Relaxed structures: P63/mmc Ta4AlC3(0001) on Pmmn Cu3Sn(100)

6 cells of Ta4AlC3(0001) on 2 of Cu3Sn(100), with [1-100] along [010]; the film is strained by +1.7% and +1.1% in the plane and −1.1% along its normal. The learned potential PET-MAD placed the film on the substrate, for up to three pairs of terminations. DFT then relaxed up to 6 Å on each side of the interface, with the rest of the substrate held and the rest of the film rigid, and the same atoms of each slab alone.

The interface (6 Al, 18 C, 36 Cu, 12 Sn and 24 Ta atoms), relaxed in r2SCAN+rVV10:
96
Lattice="0 5.4595 0 -9.5132 0 0 0 0 36" pbc="T T F"
Sn -5.522 2.734 6.549
Sn -0.765 2.734 6.549
Cu -5.692 0.003 6.887
Cu -0.935 0.003 6.887
Cu -7.885 1.413 6.885
Cu -3.128 1.413 6.885
Cu -7.886 4.05 6.886
Cu -3.13 4.05 6.886
Sn -8.734 0.002 8.949
Sn -3.977 0.002 8.949
Cu -6.36 1.422 8.94
Cu -1.603 1.422 8.94
Cu -6.358 4.039 8.939
Cu -1.602 4.039 8.939
Cu -8.645 2.732 8.955
Cu -3.889 2.732 8.955
Cu -5.715 0 11.055
Cu -0.958 0 11.055
Cu -7.873 1.387 11.071
Cu -3.116 1.387 11.071
Sn -5.506 2.73 11.111
Sn -0.75 2.73 11.111
Cu -7.874 4.073 11.071
Cu -3.118 4.073 11.071
Sn -4.022 0.021 13.192
Cu -6.41 1.32 13.223
Cu -1.643 1.335 13.22
Cu -8.561 2.731 13.222
Cu -3.797 2.75 13.235
Cu -6.405 4.116 13.231
Cu -1.637 4.112 13.215
Sn -8.771 5.453 13.2
Cu -0.895 0.034 15.349
Cu -7.923 1.373 15.333
Cu -3.112 4.142 15.347
Cu -5.767 0.002 15.375
Cu -3.103 1.333 15.386
Sn -5.459 2.726 15.35
Sn -0.835 2.76 15.4
Cu -7.859 3.957 15.358
Sn -8.547 5.299 17.431
Cu -6.459 1.635 17.537
Cu -1.657 4.362 17.527
Sn -4.202 5.44 17.47
Cu -8.888 2.581 17.611
Cu -3.636 2.701 17.56
Cu -6.33 4.013 17.64
Cu -1.567 1.405 17.656
Ta -1.504 3.224 19.85
Ta -6.266 0.506 19.856
Ta -9.482 0.591 19.889
Ta -3.058 0.577 19.896
Ta -7.824 3.298 19.871
Ta -4.719 3.3 19.86
C -7.845 1.457 21.013
C -4.691 1.459 21.009
C -9.439 4.195 21.007
C -3.098 4.186 21
C -1.514 1.477 21.088
C -6.269 4.191 21.069
Ta -9.428 2.387 22.307
Ta -6.269 2.368 22.3
Ta -3.108 2.388 22.303
Ta -7.858 5.11 22.307
Ta -4.676 5.104 22.309
Ta -1.514 5.088 22.297
C -9.439 0.549 23.637
C -6.268 0.55 23.639
C -3.098 0.548 23.638
C -7.853 3.279 23.641
C -4.684 3.278 23.64
C -1.512 3.279 23.639
Ta -7.854 1.456 24.949
Ta -4.682 1.456 24.949
Ta -1.511 1.456 24.949
Ta -9.439 4.185 24.949
Ta -6.268 4.185 24.949
Ta -3.097 4.185 24.949
C -9.44 2.366 26.224
C -6.269 2.366 26.224
C -3.098 2.366 26.224
C -7.855 5.096 26.224
C -4.684 5.096 26.224
C -1.512 5.096 26.224
Ta -9.442 0.547 27.394
Ta -6.271 0.547 27.394
Ta -3.1 0.547 27.394
Ta -7.856 3.277 27.394
Ta -4.685 3.277 27.394
Ta -1.514 3.277 27.394
Al -7.85 1.448 29.567
Al -4.679 1.448 29.567
Al -1.508 1.448 29.567
Al -9.436 4.178 29.567
Al -6.265 4.178 29.567
Al -3.094 4.178 29.567

The strained slab of P63/mmc Ta4AlC3(0001) alone (6 Al, 18 C and 24 Ta atoms), relaxed in r2SCAN+rVV10:
48
Lattice="0 5.4595 0 -9.5132 0 0 0 0 23.04" pbc="T T F"
Ta -9.447 0.572 6.676
Ta -6.276 0.572 6.676
Ta -3.104 0.572 6.676
Ta -7.861 3.302 6.676
Ta -4.69 3.302 6.676
Ta -1.519 3.302 6.676
C -7.861 1.473 7.814
C -4.69 1.474 7.815
C -1.519 1.473 7.814
C -9.447 4.203 7.815
C -6.275 4.203 7.815
C -3.104 4.203 7.815
Ta -9.446 2.377 9.105
Ta -6.275 2.377 9.105
Ta -3.104 2.377 9.105
Ta -7.861 5.107 9.105
Ta -4.69 5.107 9.105
Ta -1.519 5.107 9.105
C -9.447 0.555 10.438
C -6.275 0.555 10.438
C -3.104 0.555 10.438
C -7.861 3.285 10.438
C -4.69 3.284 10.438
C -1.519 3.285 10.438
Ta -7.86 1.458 11.74
Ta -4.689 1.458 11.74
Ta -1.518 1.458 11.74
Ta -9.446 4.188 11.74
Ta -6.275 4.188 11.74
Ta -3.104 4.188 11.74
C -9.447 2.369 13.016
C -6.276 2.369 13.016
C -3.105 2.369 13.016
C -7.861 5.099 13.016
C -4.69 5.099 13.016
C -1.519 5.099 13.016
Ta -9.449 0.55 14.185
Ta -6.278 0.55 14.185
Ta -3.107 0.55 14.185
Ta -7.863 3.28 14.185
Ta -4.692 3.28 14.185
Ta -1.521 3.28 14.185
Al -7.857 1.451 16.359
Al -4.686 1.451 16.359
Al -1.515 1.451 16.359
Al -9.443 4.181 16.359
Al -6.271 4.181 16.359
Al -3.1 4.181 16.359

The interface (6 Al, 18 C, 36 Cu, 12 Sn and 24 Ta atoms), relaxed in r2SCAN+rVV10:
96
Lattice="0 5.4595 0 -9.5132 0 0 0 0 35.84" pbc="T T F"
Sn -5.522 2.734 6.516
Sn -0.765 2.734 6.516
Cu -5.692 0.003 6.854
Cu -0.935 0.003 6.854
Cu -7.885 1.413 6.852
Cu -3.128 1.413 6.852
Cu -7.886 4.05 6.853
Cu -3.13 4.05 6.853
Sn -8.734 0.002 8.917
Sn -3.977 0.002 8.917
Cu -6.36 1.422 8.907
Cu -1.603 1.422 8.907
Cu -8.645 2.732 8.923
Cu -3.889 2.732 8.923
Cu -6.358 4.039 8.906
Cu -1.602 4.039 8.906
Cu -5.715 0 11.023
Cu -0.958 0 11.023
Cu -7.873 1.387 11.039
Cu -3.116 1.387 11.039
Cu -7.874 4.073 11.038
Cu -3.118 4.073 11.038
Sn -5.506 2.73 11.078
Sn -0.75 2.73 11.078
Sn -3.998 -0.001 13.184
Cu -6.389 1.317 13.172
Cu -1.637 1.352 13.207
Cu -8.55 2.713 13.205
Cu -3.82 2.736 13.207
Cu -6.387 4.101 13.195
Cu -1.655 4.126 13.181
Sn -8.781 5.444 13.177
Cu -7.848 1.336 15.3
Cu -3.116 1.429 15.327
Sn -0.744 2.77 15.335
Cu -7.847 4.05 15.319
Cu -3.12 4.063 15.35
Cu -5.701 5.408 15.335
Cu -0.993 0.018 15.373
Sn -5.536 2.673 15.374
Sn -3.996 0.059 17.39
Cu -8.605 2.67 17.398
Sn -8.633 5.415 17.415
Cu -1.585 1.424 17.477
Cu -3.816 2.77 17.526
Cu -6.33 3.949 17.631
Cu -1.568 4.058 17.749
Cu -6.371 1.425 17.898
Al -1.764 2.459 19.748
Al -7.936 2.564 19.765
Al -4.928 2.562 19.759
Al -6.459 5.174 19.82
Al -3.19 5.146 19.879
Al -0.243 5.176 19.854
Ta -6.456 1.56 21.997
Ta -3.295 1.567 21.992
Ta -0.123 1.568 21.979
Ta -8.055 4.297 21.992
Ta -4.874 4.292 22.001
Ta -1.705 4.278 22.026
C -8.048 0.66 23.184
C -4.88 0.655 23.193
C -1.705 0.659 23.189
C -6.463 3.381 23.192
C -3.292 3.378 23.202
C -0.117 3.377 23.197
Ta -8.048 2.47 24.452
Ta -4.877 2.47 24.46
Ta -1.704 2.465 24.462
Ta -6.463 5.196 24.456
Ta -3.289 5.199 24.458
Ta -0.12 5.203 24.457
C -6.462 1.565 25.779
C -3.291 1.565 25.779
C -0.12 1.565 25.779
C -8.048 4.294 25.779
C -4.877 4.294 25.779
C -1.705 4.294 25.779
Ta -8.046 0.659 27.088
Ta -4.875 0.659 27.088
Ta -1.704 0.659 27.088
Ta -6.46 3.389 27.088
Ta -3.289 3.389 27.088
Ta -0.118 3.389 27.088
C -8.047 2.482 28.358
C -4.876 2.482 28.358
C -1.705 2.482 28.358
C -6.461 5.212 28.358
C -3.29 5.212 28.358
C -0.119 5.212 28.358
Ta -6.462 1.573 29.537
Ta -3.291 1.573 29.537
Ta -0.12 1.573 29.537
Ta -8.047 4.303 29.537
Ta -4.876 4.303 29.537
Ta -1.705 4.303 29.537

The strained slab of P63/mmc Ta4AlC3(0001) alone (6 Al, 18 C and 24 Ta atoms), relaxed in r2SCAN+rVV10:
48
Lattice="0 5.4595 0 -9.5132 0 0 0 0 23.04" pbc="T T F"
Al -7.986 2.396 6.618
Al -4.816 2.395 6.617
Al -1.647 2.397 6.618
Al -6.404 5.125 6.618
Al -3.228 5.125 6.618
Al -0.059 5.123 6.618
Ta -6.402 1.49 8.828
Ta -3.231 1.49 8.828
Ta -0.059 1.49 8.827
Ta -7.987 4.22 8.828
Ta -4.816 4.22 8.827
Ta -1.645 4.22 8.828
C -7.987 0.582 10.021
C -4.816 0.582 10.021
C -1.645 0.582 10.021
C -6.401 3.312 10.022
C -3.231 3.312 10.022
C -0.059 3.311 10.022
Ta -7.987 2.395 11.289
Ta -4.816 2.395 11.289
Ta -1.645 2.395 11.289
Ta -6.401 5.125 11.289
Ta -3.23 5.125 11.289
Ta -0.059 5.126 11.289
C -6.402 1.493 12.602
C -3.23 1.493 12.602
C -0.059 1.493 12.602
C -7.987 4.223 12.602
C -4.816 4.223 12.602
C -1.645 4.223 12.602
Ta -7.985 0.588 13.912
Ta -4.814 0.588 13.912
Ta -1.643 0.588 13.912
Ta -6.4 3.317 13.912
Ta -3.229 3.317 13.912
Ta -0.058 3.317 13.912
C -7.986 2.41 15.182
C -4.815 2.41 15.182
C -1.644 2.41 15.182
C -6.401 5.14 15.182
C -3.23 5.14 15.182
C -0.059 5.14 15.182
Ta -6.401 1.501 16.36
Ta -3.23 1.501 16.36
Ta -0.059 1.501 16.36
Ta -7.987 4.231 16.36
Ta -4.816 4.231 16.36
Ta -1.645 4.231 16.36
